Relaxed structures from a DFT study of these cases:
- the sublimation Ga2(C8H15N2)2(Et)4(s) → Ga2(C8H15N2)2(Et)4(g) (C8H15N2 has SMILES CCC(C)N=C1CCC[N-]1); molecular crystal, 2 formula units per primitive cell, hypothetical packing copied from the Al analogue
- the sublimation 1/2 Ga2(C8H15N2)2(Et)4(s) → GaC12H25N2(g) (C8H15N2 has SMILES CCC(C)N=C1CCC[N-]1); molecular crystal, 2 formula units per primitive cell, hypothetical packing copied from the Al analogue
- gaseous Ga2(C8H15N2)2(Et)4 in the saturated vapor over solid Ga2(C8H15N2)2(Et)4 (C8H15N2 has SMILES CCC(C)N=C1CCC[N-]1); molecular crystal, 2 formula units per primitive cell, hypothetical packing copied from the Al analogue
- gaseous GaC12H25N2 in the saturated vapor over solid Ga2(C8H15N2)2(Et)4 (C8H15N2 has SMILES CCC(C)N=C1CCC[N-]1); molecular crystal, 2 formula units per primitive cell, hypothetical packing copied from the Al analogue
- gaseous Ga2(C8H15N2)2(Et)4 (C8H15N2 has SMILES CCC(C)N=C1CCC[N-]1); 2 formula units per primitive cell, hypothetical packing copied from the Al analogue
- gaseous GaC12H25N2, the monomer of Ga2(C8H15N2)2(Et)4 (C8H15N2 has SMILES CCC(C)N=C1CCC[N-]1); 2 formula units per primitive cell, hypothetical packing copied from the Al analogue

They can include metastable forms, forms that only their symmetry keeps from distorting, and reference structures, such as a clean host or a free molecule. Many lattices were held, and may come from another functional.

The crystal (GaC12H25N2), relaxed in rev-vdW-DF2 with the lattice free:
{"group": "P2_1/c", "cell": {"a": 8.061, "b": 19.351, "c": 10.63, "beta": 127.16}, "sites": [["C", "4e", 0.0061, 0.7228, 0.3917], ["C", "4e", 0.0342, 0.1045, 0.839], ["C", "4e", 0.1234, 0.0423, 0.8088], ["C", "4e", 0.1588, 0.663, 0.4458], ["C", "4e", 0.175, 0.1053, 0.5186], ["C", "4e", 0.2983, 0.6698, 0.3932], ["C", "4e", 0.3557, 0.1299, 0.6845], ["C", "4e", 0.4066, 0.0202, 0.2671], ["C", "4e", 0.4382, 0.734, 0.462], ["C", "4e", 0.4491, 0.6313, 0.2118], ["C", "4e", 0.4536, 0.5845, 0.3293], ["C", "4e", 0.4817, 0.5809, 0.1175], ["Ga", "4e", 0.3927, 0.0656, 0.8483], ["H", "4e", 0.0165, 0.0263, 0.6837], ["H", "4e", 0.0231, 0.1508, 0.7736], ["H", "4e", 0.0285, 0.1015, 0.5053], ["H", "4e", 0.0719, 0.6139, 0.3982], ["H", "4e", 0.0863, 0.7273, 0.9405], ["H", "4e", 0.092, 0.2152, 0.0693], ["H", "4e", 0.0975, 0.2278, 0.2381], ["H", "4e", 0.1228, 0.5948, 0.6944], ["H", "4e", 0.1341, 0.1186, 0.9652], ["H", "4e", 0.1398, 0.5024, 0.3794], ["H", "4e", 0.1455, 0.1404, 0.4248], ["H", "4e", 0.1925, 0.6755, 0.2634], ["H", "4e", 0.2035, 0.0535, 0.4917], ["H", "4e", 0.2356, 0.0283, 0.1876], ["H", "4e", 0.2571, 0.6586, 0.5754], ["H", "4e", 0.3042, 0.6614, 0.1389], ["H", "4e", 0.3205, 0.182, 0.7046], ["H", "4e", 0.33, 0.5636, 0.0109], ["H", "4e", 0.3443, 0.7184, 0.9133], ["H", "4e", 0.4227, 0.1692, 0.2226], ["H", "4e", 0.4284, 0.1032, 0.4194], ["H", "4e", 0.4358, 0.5297, 0.8264], ["H", "4e", 0.4516, 0.2349, 0.0668], ["H", "4e", 0.4716, 0.2355, 0.9087], ["H", "4e", 0.4983, 0.1356, 0.6929], ["N", "4e", 0.4169, 0.6048, 0.43], ["N", "4e", 0.4872, 0.0203, 0.1742]]}

A free molecule (24 C, 2 Ga, 50 H and 4 N atoms), relaxed in rev-vdW-DF2:
80
pbc="F F F"
H 4.58 -1.315 3.587
H 4.388 -2.928 2.875
H 3.297 -2.395 4.176
H -4.58 1.315 -3.587
H -4.388 2.928 -2.875
H -3.297 2.395 -4.176
H 2.742 -4.331 2.017
H 1.354 -4.339 0.908
H 2.879 -3.565 0.416
H -2.742 4.331 -2.017
H -2.879 3.565 -0.416
H -1.354 4.339 -0.908
H 4.421 -1.389 -3.221
H 3.402 0.038 -2.953
H 2.677 -1.461 -3.546
H -0.941 -3.271 -3.032
H -0.518 -3.434 -1.317
H 0.758 -3.434 -2.545
H -4.421 1.389 3.221
H -3.402 -0.038 2.953
H -2.677 1.461 3.546
H 0.941 3.271 3.032
H 0.518 3.434 1.317
H -0.758 3.434 2.545
H 0.928 4.017 -1.106
H 0.726 3.394 -2.75
H -0.928 -4.017 1.106
H -0.726 -3.394 2.75
H 2.927 2.221 0.301
H 3.585 1.043 -0.861
H -2.927 -2.221 -0.301
H -3.585 -1.043 0.861
H 2.909 2.378 -2.764
H 3.286 3.691 -1.62
H -2.909 -2.378 2.764
H -3.286 -3.691 1.62
H 2.435 -0.54 2.637
H 3.43 -1.194 1.329
H -2.435 0.54 -2.637
H -3.43 1.194 -1.329
H 1.19 -2.636 2.807
H -1.19 2.636 -2.807
H 3.973 -1.173 -0.742
H 3.197 -2.62 -1.376
H -1.052 -1.006 -1.855
H 0.198 -0.998 -3.103
H -3.973 1.173 0.742
H -3.197 2.62 1.376
H 1.052 1.006 1.855
H -0.198 0.998 3.103
C 0.522 1.902 -1.147
C -0.522 -1.902 1.147
N 1.464 1.065 -0.701
N -1.464 -1.065 0.701
N 0.781 -1.685 0.98
N -0.781 1.685 -0.98
C 3.837 -2.063 3.273
C -3.837 2.063 -3.273
C 2.202 -3.736 1.265
C -2.202 3.736 -1.265
C 3.434 -1.06 -2.852
C -0.204 -2.968 -2.268
C -3.434 1.06 2.852
C 0.204 2.968 2.268
C 1.145 3.155 -1.762
C -1.145 -3.155 1.762
C 2.763 1.752 -0.691
C -2.763 -1.752 0.691
C 2.64 2.818 -1.791
C -2.64 -2.818 1.791
C 2.876 -1.47 2.242
C -2.876 1.47 -2.242
C 1.722 -2.409 1.864
C -1.722 2.409 -1.864
C 3.165 -1.518 -1.41
C -0.084 -1.445 -2.132
C -3.165 1.518 1.41
C 0.084 1.445 2.132
Ga 1.333 -0.935 -0.824
Ga -1.333 0.935 0.824

A free molecule (24 C, 2 Ga, 50 H and 4 N atoms), relaxed in rev-vdW-DF2:
80
pbc="F F F"
H -5.158 2.588 -3.261
H -3.676 3.312 -3.915
H -4.08 3.517 -2.194
H 1.02 -5.179 2.325
H 2.635 -4.529 2.669
H 1.258 -4.087 3.706
H 0.029 2.412 -3.165
H -0.913 1.344 -4.233
H -1.394 3.043 -4.032
H 3.739 -2.531 3.077
H 3.825 -2.091 1.352
H 3.8 -0.82 2.599
H -3.9 1.615 2.415
H -3.958 3.388 2.376
H -2.526 2.555 3.008
H -2.308 -2.034 3.065
H -2.604 -0.295 3.254
H -0.946 -0.899 3.1
H 4.043 -2.405 -3.128
H 2.332 -1.969 -3.298
H 3.538 -0.708 -3.016
H 4.187 1.165 -0.529
H 3.59 2.831 -0.669
H 3.149 1.843 0.736
H 2.67 1.192 3.235
H 1.504 0.228 4.156
H -2.697 -1.417 -2.772
H -1.784 -0.554 -4.021
H 1.159 3.283 1.714
H -0.563 3.245 2.156
H -0.832 -3.201 -1.276
H 0.798 -3.121 -1.987
H -0.122 2.012 4.198
H 1.342 3.03 4.145
H -0.045 -2.234 -4.08
H -1.408 -3.301 -3.652
H -3.831 1.022 -1.84
H -3.392 0.829 -3.543
H 0.159 -2.944 1.702
H 1.603 -3.287 0.739
H -1.889 2.685 -1.65
H 1.486 -1.621 3.288
H -2.174 3.436 0.591
H -3.512 2.418 0.073
H -3.099 -1.01 0.87
H -1.463 -1.66 0.711
H 2.863 -2.927 -0.956
H 4.01 -1.612 -0.717
H 1.205 1.951 -0.91
H 2.244 1.29 -2.179
C 1.038 0.484 2.021
C -0.954 -0.451 -1.98
N 0.232 1.395 1.466
N -0.033 -1.247 -1.431
N -1.24 0.748 -1.477
N 1.356 -0.661 1.423
C -4.104 2.806 -3.036
C 1.562 -4.283 2.665
C -0.987 2.167 -3.505
C 3.396 -1.806 2.323
C -3.297 2.517 2.221
C -1.977 -1.035 2.73
C 3.255 -1.737 -2.74
C 3.308 1.81 -0.356
C 1.592 0.977 3.357
C -1.677 -1.17 -3.119
C 0.37 2.668 2.19
C -0.175 -2.613 -1.948
C 0.78 2.251 3.611
C -0.826 -2.427 -3.327
C -3.339 1.526 -2.691
C 1.251 -3.087 1.765
C -1.87 1.798 -2.306
C 1.865 -1.769 2.259
C -2.692 2.485 0.809
C -2.054 -0.875 1.207
C 3.064 -1.875 -1.222
C 2.064 1.29 -1.088
Ga -1.481 0.913 0.522
Ga 1.656 -0.594 -0.578

A free molecule (12 C, 1 Ga, 25 H and 2 N atoms), relaxed in rev-vdW-DF2:
40
pbc="F F F"
H 4.267 2.918 2.274
H 3.88 1.495 1.289
H 3.3 1.599 2.96
H -1.355 0.98 4.394
H -0.651 2.494 3.797
H 0.404 1.146 4.25
H -2.859 -4.629 -0.008
H -3.816 -3.535 -1.024
H -2.312 -4.243 -1.654
H -3.714 -1.573 -2.178
H -3.561 -0.411 -0.823
H -2.827 -0.044 -2.404
H 0.169 0.03 -3.343
H 0.701 -1.55 -2.737
H 1.727 2.179 -2.121
H 2.97 1.534 -1.021
H 2.393 3.489 0.665
H 1.813 3.566 2.335
H -1.591 1.085 1.851
H -0.545 -0.239 2.292
H 2.846 -0.673 -2.016
H 2.602 0.342 -3.462
H -1.005 -2.991 0.151
H -2.497 -2.199 0.669
H -1.258 -1.979 -2.118
N -0.898 -0.51 -0.604
C 0.165 -0.089 -1.186
N 0.987 0.873 -0.604
Ga 0.767 1.557 1.132
C 3.473 2.188 2.044
C -0.553 1.397 3.763
C -2.789 -3.822 -0.753
C -3.041 -0.853 -1.689
C 0.752 -0.469 -2.548
C 2.037 1.282 -1.546
C 2.185 2.877 1.559
C -0.623 0.86 2.33
C 2.184 0.076 -2.481
C -1.989 -2.64 -0.207
C -1.738 -1.517 -1.227

A free molecule (12 C, 1 Ga, 25 H and 2 N atoms), relaxed in rev-vdW-DF2:
40
pbc="F F F"
H -2.161 -2.867 -2.475
H -2.436 -1.365 -1.562
H -1.269 -2.558 -0.971
H 2.142 2.181 -0.262
H 1.092 3.164 -1.295
H 2.843 3.134 -1.587
H -1.222 -3.362 2.159
H -0.939 -1.858 3.063
H -1.51 -1.794 1.375
H 3.22 -1.44 1.832
H 2.802 -1.459 0.097
H 3.05 0.096 0.932
H -0.241 2.123 2.138
H -1.258 0.738 2.592
H -1.392 3.285 -0.498
H -2.823 2.319 -0.931
H -0.944 -0.97 -3.615
H 0.234 -2.104 -2.963
H 2.709 0.713 -2.295
H 1.595 1.665 -3.273
H -3.14 1.544 1.32
H -2.434 3.133 1.701
H 0.685 -2.838 0.619
H 1.246 -2.842 2.301
H 1.027 -0.332 2.346
N 0.441 -0.184 0.339
C -0.502 0.725 0.534
N -1.057 1.189 -0.588
Ga 0.309 0.113 -1.699
C -1.662 -2.081 -1.883
C 1.979 2.511 -1.301
C -0.847 -2.331 2.071
C 2.647 -0.921 1.048
C -1.017 1.426 1.77
C -1.919 2.328 -0.302
C -0.548 -1.383 -2.67
C 1.787 1.318 -2.244
C -2.243 2.172 1.203
C 0.599 -2.305 1.584
C 1.156 -0.883 1.39
